Relaxed surfaces of In2ZrBr6 (P4/mnc)

Miller indices refer to the conventional cell with roughly a = 7.2 Å, c = 10.7 Å. A slab's termination, or an adsorbate's site, needn't be the most stable one. Unless it was free, the lattice is the bulk crystal's, which may come from another functional.

A (101) slab (24 Br, 8 In and 4 Zr atoms), relaxed in r2SCAN+rVV10 with the first 16 atoms held:
36
Lattice="7.1537 0 0 0 13.0321 0 0 0 24.6821" pbc="T T F"
Br 5.792 1.827 10.511
Br 4.939 8.343 10.511
Br 3.577 4.796 10.8
In 0 4.865 10.846
Br 0 11.312 10.8
In 3.577 11.382 10.846
Br 2.189 1.373 11.203
Br 1.388 7.889 11.203
Br 5.766 6.394 13.48
Br 4.965 12.91 13.48
In 3.577 2.902 13.836
In 0 9.418 13.836
Br 0 2.972 13.882
Br 3.577 9.488 13.882
Br 2.215 5.94 14.171
Br 1.362 12.456 14.171
Br 4.932 3.773 7.451
Br 5.799 10.289 7.451
Br 3.627 0.286 7.996
Br 7.104 6.802 7.996
Br 1.351 3.324 8.155
Br 2.226 9.84 8.155
In 0.001 0.231 8.26
In 3.576 6.747 8.26
Zr 3.568 2.562 9.269
Zr 0.009 9.078 9.269
Zr 7.145 5.205 15.413
Zr 3.586 11.721 15.413
In 7.153 1.02 16.422
In 3.578 7.536 16.422
Br 4.928 4.444 16.527
Br 5.802 10.96 16.527
Br 3.527 0.966 16.686
Br 0.05 7.482 16.686
Br 1.355 3.995 17.231
Br 2.222 10.511 17.231

A (100) slab (24 Br, 8 In and 4 Zr atoms), relaxed in r2SCAN+rVV10 with the first 18 atoms held:
36
Lattice="7.1537 0 0 0 10.8931 0 0 0 30.1602" pbc="T T F"
Br 1.388 0 11.93
Br 1.362 5.447 11.904
In 0 2.723 13.292
Br 3.577 2.807 13.292
Zr 3.577 5.447 13.292
Br 3.577 8.086 13.292
In 0 8.17 13.292
Br 5.766 0 14.654
Br 5.792 5.447 14.68
Br 2.215 0 15.481
Br 2.189 5.447 15.506
Zr 0 0 16.869
Br 0 2.64 16.869
In 3.577 2.723 16.869
In 3.577 8.17 16.869
Br 0 8.254 16.869
Br 4.965 5.447 18.231
Br 4.939 0 18.256
Br 5.704 0 7.515
Br 2.19 0 8.305
Zr 7.102 0 9.614
Br 7.085 2.619 9.874
Br 7.085 8.274 9.874
In 3.427 2.462 10.063
In 3.427 8.431 10.063
Br 4.91 5.447 11.05
Br 4.922 0 11.186
Br 1.345 5.447 18.974
Br 1.333 0 19.111
In 7.004 2.984 20.097
In 7.004 7.909 20.097
Br 3.509 2.827 20.286
Br 3.509 8.066 20.286
Zr 3.526 5.447 20.546
Br 5.767 5.447 21.855
Br 2.127 5.447 22.645

A (112) slab (36 Br, 12 In and 6 Zr atoms), relaxed in r2SCAN+rVV10 with the first 26 atoms held:
54
Lattice="10.1169 0 0 0 14.8665 0 0 0 26.1462" pbc="T T F"
Br 0 2.483 11.163
Br 9.532 6.248 11.233
Br 5.643 6.273 11.206
Br 0 9.916 11.163
Br 0.585 13.681 11.233
Br 4.474 13.706 11.206
Br 5.058 2.605 11.277
Br 5.058 10.038 11.277
Br 2.511 4.937 12.645
Br 7.606 12.371 12.645
In 2.529 0.823 13.073
In 7.588 0.823 13.073
Zr 5.058 4.539 13.073
In 2.529 8.256 13.073
In 7.588 8.256 13.073
Zr 5.058 11.973 13.073
Br 7.606 4.141 13.502
Br 2.511 11.575 13.502
Br 0.585 2.831 14.913
Br 4.474 2.806 14.94
Br 5.058 6.473 14.869
Br 5.643 10.239 14.94
Br 9.532 10.264 14.913
Br 5.058 13.907 14.869
Br 0 6.596 14.983
Br 0 14.029 14.983
Br 9.556 2.281 7.432
Br 0.561 9.714 7.432
Br 10.016 5.925 7.645
Br 0.101 13.359 7.645
Br 2.585 1.01 8.96
Br 7.532 8.444 8.96
Zr 0.063 0.551 9.208
Zr 10.054 7.984 9.208
In 7.864 4.221 9.619
In 2.212 4.344 9.589
In 2.253 11.655 9.619
In 7.905 11.778 9.589
Br 7.618 0.187 9.762
Br 2.499 7.62 9.762
Br 7.618 1.459 16.384
Br 2.499 8.892 16.384
In 2.253 4.857 16.527
In 7.864 12.291 16.527
In 7.905 4.734 16.557
In 2.212 12.168 16.557
Zr 0.063 1.095 16.938
Zr 10.054 8.528 16.938
Br 2.585 0.635 17.186
Br 7.532 8.068 17.186
Br 0.101 3.153 18.501
Br 10.016 10.587 18.501
Br 0.561 6.798 18.714
Br 9.556 14.231 18.714

A (201) slab (48 Br, 16 In and 8 Zr atoms), relaxed in r2SCAN+rVV10 with the first 42 atoms held:
72
Lattice="7.1537 0 0 0 22.9307 0 0 0 31.1027" pbc="T T F"
Br 2.215 8.551 11.684
Br 3.577 16.916 12.127
In 3.577 5.53 12.153
Br 0 5.61 12.179
In 0 16.996 12.153
Br 4.965 2.518 12.598
Br 5.792 13.975 12.622
Zr 0 8.118 13.003
Br 1.362 2.26 13.383
Br 2.189 13.717 13.408
Br 0 10.626 13.826
In 3.577 10.705 13.852
In 0 22.17 13.852
Br 3.577 22.25 13.878
Br 4.939 7.685 14.321
Br 5.766 19.158 14.297
Zr 3.577 1.827 14.702
Br 1.388 7.427 15.107
Br 2.215 18.9 15.082
Br 3.577 4.335 15.525
In 0 4.414 15.551
In 3.577 15.88 15.551
Br 0 15.959 15.577
Br 5.792 1.394 16.02
Br 4.965 12.868 15.996
Zr 0 18.467 16.401
Br 2.189 1.136 16.806
Br 1.362 12.61 16.782
Br 0 20.975 17.224
In 0 9.589 17.251
Br 3.577 9.669 17.277
In 3.577 21.055 17.251
Br 5.766 6.577 17.695
Br 4.939 18.034 17.72
Zr 3.577 12.177 18.1
Br 2.215 6.319 18.481
Br 1.388 17.776 18.505
In 3.577 3.299 18.95
Br 3.577 14.684 18.924
In 0 14.764 18.95
Br 0 3.378 18.976
Br 5.792 11.744 19.419
Br 5.649 21.336 7.389
Br 2.149 21.151 8.158
Br 7.073 18.17 8.911
Br 4.921 15.076 9.16
In 3.402 18.22 9.175
Zr 7.05 20.757 9.393
Br 1.337 14.826 9.965
Br 7.021 0.242 10.431
Br 3.615 11.844 10.584
In 3.234 22.82 10.669
In 7.118 11.858 10.82
Br 5.79 8.809 10.898
Br 4.93 20.248 10.957
Zr 3.566 14.374 11.219
Br 1.405 20.117 11.588
Br 4.982 0.177 19.514
Zr 7.143 5.921 19.884
Br 1.353 0.046 20.145
Br 2.213 11.485 20.205
In 3.542 8.436 20.283
In 6.811 20.405 20.434
Br 0.038 8.451 20.519
Br 3.444 20.052 20.672
Br 4.914 5.469 21.137
Zr 3.473 22.468 21.709
In 6.979 2.074 21.928
Br 1.344 5.219 21.943
Br 3.497 2.124 22.191
Br 5.726 22.074 22.945
Br 2.072 21.889 23.714

A (110) slab (36 Br, 12 In and 6 Zr atoms), relaxed in r2SCAN+rVV10 with the first 26 atoms held:
54
Lattice="10.1169 0 0 0 10.8931 0 0 0 30.2118" pbc="T T F"
Br 0.585 0 12.558
Br 4.474 0 12.595
In 2.529 2.723 12.577
In 7.588 2.723 12.577
Br 0.585 5.447 12.595
Br 4.474 5.447 12.558
In 2.529 8.17 12.577
In 7.588 8.17 12.577
Br 7.569 0 14.521
Br 7.606 5.447 14.521
Zr 0 0 15.106
Br 0 2.64 15.106
Br 5.058 2.807 15.106
Zr 5.058 5.447 15.106
Br 5.058 8.086 15.106
Br 0 8.254 15.106
Br 2.547 0 15.691
Br 2.511 5.447 15.691
Br 5.643 0 17.617
In 2.529 2.723 17.635
In 7.588 2.723 17.635
Br 9.532 5.447 17.617
In 2.529 8.17 17.635
In 7.588 8.17 17.635
Br 9.532 0 17.653
Br 5.643 5.447 17.653
Br 5.612 0.072 7.48
Br 9.563 5.374 7.48
In 2.529 8.17 8.043
In 7.588 2.723 8.275
Br 2.466 0.114 9.397
Br 2.592 5.333 9.397
Zr 4.999 0.022 9.996
Zr 0.059 5.424 9.996
Br 0.159 8.076 10.055
Br 4.899 8.264 10.055
Br 5.094 2.667 10.173
Br 10.081 2.779 10.173
Br 7.588 5.455 10.532
Br 7.588 10.884 10.532
Br 2.529 0.009 19.68
Br 2.529 5.438 19.68
Br 0.036 8.114 20.038
Br 5.023 8.226 20.038
Br 5.218 2.629 20.157
Br 9.958 2.817 20.157
Zr 10.057 5.469 20.216
Zr 5.118 10.871 20.216
Br 7.525 5.56 20.815
Br 7.65 10.779 20.815
In 2.529 8.17 21.937
In 7.588 2.723 22.169
Br 0.554 5.519 22.732
Br 4.505 10.821 22.732

A (211) slab (48 Br, 16 In and 8 Zr atoms), relaxed in r2SCAN+rVV10 with the first 34 atoms held:
72
Lattice="13.0321 0 0 -5.1783 13.9355 0 0 0 29.2012" pbc="T T F"
Br 5.3 4.632 12.138
Br 0.383 1.62 12.322
In 6.829 1.66 12.298
Br -2.206 8.588 12.322
In 4.24 8.628 12.298
Br 3.165 12.618 12.492
Br -1.216 5.044 12.825
Zr 2.589 0.377 13.066
Zr 0 7.345 13.066
Br 1.216 9.646 13.307
Br 9.867 2.072 13.639
Br 2.206 6.101 13.81
In 8.792 6.062 13.833
In 6.203 13.03 13.833
Br -0.383 13.069 13.81
Br 7.732 10.057 13.994
Br 3.351 2.509 14.371
Br 5.754 7.048 14.83
Br -3.805 13.436 15.207
In 0.313 3.496 15.368
Br 6.899 3.457 15.392
Br 4.31 10.424 15.392
In -2.276 10.464 15.368
Br -0.762 7.486 15.562
Br 2.711 13.847 15.895
Zr 9.105 2.213 16.135
Zr 6.516 9.181 16.135
Br 10.321 4.514 16.376
Br 0.762 10.876 16.709
In 4.865 0.93 16.903
Br 11.312 0.97 16.879
In 2.276 7.898 16.903
Br 8.722 7.937 16.879
Br 3.805 4.926 17.064
Br 4.952 12.546 7.569
Br 7.834 6.176 7.814
In 8.444 2.672 8.101
Br 5.573 3.425 8.642
Br 1.811 13.933 9.311
Br 4.223 6.785 9.375
Br 2.735 10.291 9.639
In 7.864 13.598 9.594
Zr 6.474 5.602 9.884
Zr 3.959 12.546 9.921
Br 10.388 0.957 10.318
Br 0.767 7.234 10.581
Br 8.555 4.122 10.782
Br 3.756 1.183 10.879
Br 6.169 11.366 10.859
In 2.524 4.459 10.969
In -0.072 11.254 11.086
Br 7.29 7.644 11.254
Br -3.336 12.139 11.765
Br 7.184 11.311 17.456
Br 1.748 1.953 18.081
In 6.694 5.392 18.066
In 3.907 12.007 18.17
Br 5.278 8.294 18.28
Br -2.174 12.265 18.377
Br 0.476 5.335 18.463
Br 8.42 2.367 18.644
Br -1.33 8.649 18.959
Zr -0.076 10.805 19.255
In -1.02 2.827 19.418
Zr 2.703 4.181 19.386
Br 1.096 13.28 19.52
Br 4.915 2.834 19.801
Br 2.203 9.706 19.835
Br 3.489 6.208 20.632
In 3.491 0.053 20.856
Br 1.439 3.193 21.437
Br -0.839 11.127 21.715

A (113) slab (48 Br, 16 In and 8 Zr atoms), relaxed in r2SCAN+rVV10 with the first 38 atoms held:
72
Lattice="10.1169 0 0 5.0584 18.6802 0 0 0 29.6129" pbc="T T F"
Br 5.058 0.704 11.925
In 7.588 9.995 11.857
In 12.646 9.995 11.857
Br 12.664 14.113 12.253
Br 5.643 4.312 12.583
Br 9.532 4.283 12.605
Zr 10.117 13.638 12.594
Br 7.569 13.163 12.935
Br 10.117 7.891 13.264
In 7.588 17.28 13.332
In 12.646 17.28 13.332
Br 5.058 7.989 13.4
Br 2.511 2.718 13.728
Zr 5.058 2.243 14.069
Br 4.474 11.598 14.058
Br 10.702 11.568 14.08
Br 7.606 1.768 14.41
Br 10.117 15.177 14.738
In 2.529 5.886 14.806
In 7.588 5.886 14.806
Br 5.058 15.274 14.874
Br 7.606 10.003 15.203
Br 0.585 0.203 15.533
Zr 5.058 9.528 15.544
Br 4.474 0.173 15.555
Br 2.511 9.053 15.885
Br 5.058 3.782 16.213
Br 10.117 3.88 16.349
In 7.588 13.171 16.281
In 12.646 13.171 16.281
Br 12.628 17.289 16.678
Br 5.643 7.459 17.029
Br 9.532 7.488 17.008
Zr 5.058 16.814 17.019
Br 7.606 16.339 17.36
Br 5.058 11.067 17.688
In 2.529 1.776 17.756
In 7.588 1.776 17.756
Br 4.842 16.059 7.543
Br 9.618 1.187 8.02
Br 10.087 4.702 9.048
Br 7.707 18.245 9.109
In 12.233 14.853 9.222
Zr 5.216 17.764 9.393
Br 10.766 8.447 9.602
Br 12.653 17.624 10.012
In 7.999 2.594 10.455
In 2.376 2.677 10.549
Br 10.198 11.962 10.547
Br 7.569 6.929 10.764
Zr 10.108 6.389 11.023
Br 9.591 15.63 10.998
Br 5.585 15.871 11.166
Br 2.545 5.932 11.468
Br 10.278 0.745 11.63
Br 10.284 11.126 17.972
Br 2.535 5.838 18.178
Br 4.531 14.666 18.442
Zr 10.085 5.366 18.597
Br 10.722 14.701 18.607
Br 7.546 4.857 18.844
In 12.438 9.008 19.027
In 7.962 9.233 19.06
Br 4.999 18.414 19.103
Br 7.585 12.921 19.645
Br 10.721 3.296 20.001
Zr 10.068 12.676 20.268
Br 12.708 12.342 20.547
Br 10.068 7.057 20.564
In 12.746 15.399 20.741
Br 9.665 10.526 21.606
Br 10.026 14.322 22.215

A (001) slab (12 Br, 4 In and 2 Zr atoms), relaxed in r2SCAN+rVV10 with the first 4 atoms held:
18
Lattice="7.1537 0 0 0 7.1537 0 0 0 25.8931" pbc="T T F"
Br 0 0 12.863
In 3.577 0 12.947
In 0 3.577 12.947
Br 3.577 3.577 13.03
Br 0 0 7.583
In 3.577 0 8.092
Zr 0 0 10.176
Br 5.709 2.156 10.18
Br 1.445 4.998 10.18
Br 2.198 1.469 10.289
Br 4.956 5.684 10.289
Br 5.774 2.108 15.604
Br 1.379 5.046 15.604
Br 2.132 1.421 15.713
Zr 3.577 3.577 15.717
Br 5.022 5.733 15.713
In 0 3.577 17.802
Br 3.577 3.577 18.311

A (101) slab (36 Br, 12 In and 6 Zr atoms), relaxed in r2SCAN+rVV10 with the first 18 atoms held:
54
Lattice="7.1537 0 0 0 13.0321 0 0 0 30.6617" pbc="T T F"
Br 5.766 6.394 13.48
Br 4.965 12.91 13.48
In 3.577 2.902 13.836
In 0 9.418 13.836
Br 0 2.972 13.882
Br 3.577 9.488 13.882
Br 2.215 5.94 14.171
Br 1.362 12.456 14.171
Zr 0 5.178 15.331
Zr 3.577 11.694 15.331
Br 4.939 4.416 16.491
Br 5.792 10.933 16.491
In 0 0.939 16.826
Br 3.577 0.869 16.78
Br 0 7.385 16.78
In 3.577 7.455 16.826
Br 1.388 3.963 17.182
Br 2.189 10.479 17.182
Br 4.954 3.805 7.361
Br 5.776 10.321 7.361
Br 3.673 0.32 7.971
Br 7.058 6.836 7.971
Br 1.368 3.387 8.083
Br 2.209 9.903 8.083
In 7.133 0.358 8.275
In 3.598 6.874 8.275
Zr 3.596 2.626 9.181
Zr 7.134 9.142 9.181
Br 5.77 1.938 10.532
Br 4.96 8.455 10.532
Br 3.587 4.836 10.721
Br 7.143 11.352 10.721
In 0.157 4.965 10.838
In 3.42 11.481 10.838
Br 2.167 1.464 11.11
Br 1.41 7.98 11.11
Br 5.744 2.376 19.551
Br 4.987 8.892 19.551
In 6.997 5.392 19.824
In 3.734 11.908 19.824
Br 3.567 5.52 19.941
Br 0.01 12.036 19.941
Br 2.193 1.902 20.129
Br 1.383 8.418 20.129
Zr 0.019 1.215 21.481
Zr 3.558 7.731 21.481
In 3.556 3.483 22.387
In 0.021 9.999 22.387
Br 4.945 0.454 22.579
Br 5.786 6.97 22.579
Br 0.096 3.52 22.69
Br 3.481 10.036 22.69
Br 1.377 0.036 23.301
Br 2.199 6.552 23.301
